Relaxed crystal structures

Ba2NiWO6 (Fm-3m), relaxed in r2SCAN+U:
{"group": "Fm-3m", "cell": {"a": 8.086}, "sites": [["Ba", "8c", 0.25, 0.25, 0.25], ["Ni", "4a", 0, 0, 0], ["W", "4b", 0.5, 0.5, 0.5], ["O", "24e", 0.2615, 0, 0]]}

NiAl2SiO6 (R3), relaxed in r2SCAN+U:
{"group": "R3", "cell": {"a": 4.764, "c": 13.049}, "sites": [["Si", "3a", 0, 0, 0.348], ["Al", "3a", 0, 0, 0.6508], ["Ni", "3a", 0, 0, 0.1432], ["Al", "3a", 0, 0, 0.8536], ["O", "9b", 0.3116, 0.0107, 0.2576], ["O", "9b", 0.7218, 0.0466, 0.7476]]}

NiCoAl2O6 (R3), relaxed in r2SCAN+U:
{"group": "R3", "cell": {"a": 4.827, "c": 13.153}, "sites": [["Co", "3a", 0, 0, 0.348], ["Al", "3a", 0, 0, 0.6528], ["Ni", "3a", 0, 0, 0.1481], ["Al", "3a", 0, 0, 0.8564], ["O", "9b", 0.3202, 0.0045, 0.2562], ["O", "9b", 0.7158, 0.0253, 0.7507]]}

NiMn(BO3)2 (R-3), relaxed in r2SCAN+U:
{"group": "R-3", "cell": {"a": 4.565, "c": 14.228}, "sites": [["Ni", "3a", 0, 0, 0], ["Mn", "3b", 0, 0, 0.5], ["B", "6c", 0, 0, 0.2436], ["O", "18f", 0.2914, -0.0185, 0.2453]]}

NiSn(BO3)2 (R-3), relaxed in r2SCAN+U:
{"group": "R-3", "cell": {"a": 4.707, "c": 14.808}, "sites": [["Ni", "3a", 0, 0, 0], ["Sn", "3b", 0, 0, 0.5], ["B", "6c", 0, 0, 0.2494], ["O", "18f", 0.2915, -0.0016, 0.2491]]}

NiAl2CrO6 (P1), relaxed in r2SCAN+U:
{"group": "P1", "cell": {"a": 4.825, "b": 4.856, "c": 5.216, "alpha": 91.04, "beta": 117.08, "gamma": 119.2}, "sites": [["Ni", "1a", 0, 0, 0], ["Al", "1a", 0.0035, 0.4988, 0.4996], ["Al", "1a", 0.5952, 0.3025, 0.8829], ["Cr", "1a", 0.5974, 0.8054, 0.3953], ["O", "1a", 0.0917, 0.4172, 0.1927], ["O", "1a", 0.1161, 0.2144, 0.6864], ["O", "1a", 0.471, 0.8967, 0.6869], ["O", "1a", 0.5104, 0.0876, 0.2081], ["O", "1a", 0.7658, 0.6779, 0.1955], ["O", "1a", 0.7846, 0.5733, 0.6831]]}

NiMnAl2O6 (R-3), relaxed in r2SCAN+U:
{"group": "R-3", "cell": {"a": 4.866, "c": 26.41}, "sites": [["Al", "6c", 0, 0, 0.0789], ["Al", "6c", 0, 0, 0.1768], ["Mn", "6c", 0, 0, 0.3284], ["Ni", "6c", 0, 0, 0.4304], ["O", "18f", 0.7174, 0.0239, 0.1251], ["O", "18f", 0.3162, -0.0013, 0.3727]]}

NiMnAl2O6 (R3), relaxed in r2SCAN+U:
{"group": "R3", "cell": {"a": 4.846, "c": 26.455}, "sites": [["Ni", "3a", 0, 0, 0.0719], ["Mn", "3a", 0, 0, 0.1721], ["Mn", "3a", 0, 0, 0.3258], ["Al", "3a", 0, 0, 0.426], ["Al", "3a", 0, 0, 0.5741], ["Al", "3a", 0, 0, 0.6751], ["Al", "3a", 0, 0, 0.8265], ["Ni", "3a", 0, 0, 0.9269], ["O", "9b", 0.6842, 0.0022, 0.1266], ["O", "9b", 0.2819, -0.0253, 0.3746], ["O", "9b", 0.7147, 0.0191, 0.6255], ["O", "9b", 0.3171, 0.0015, 0.8726]]}
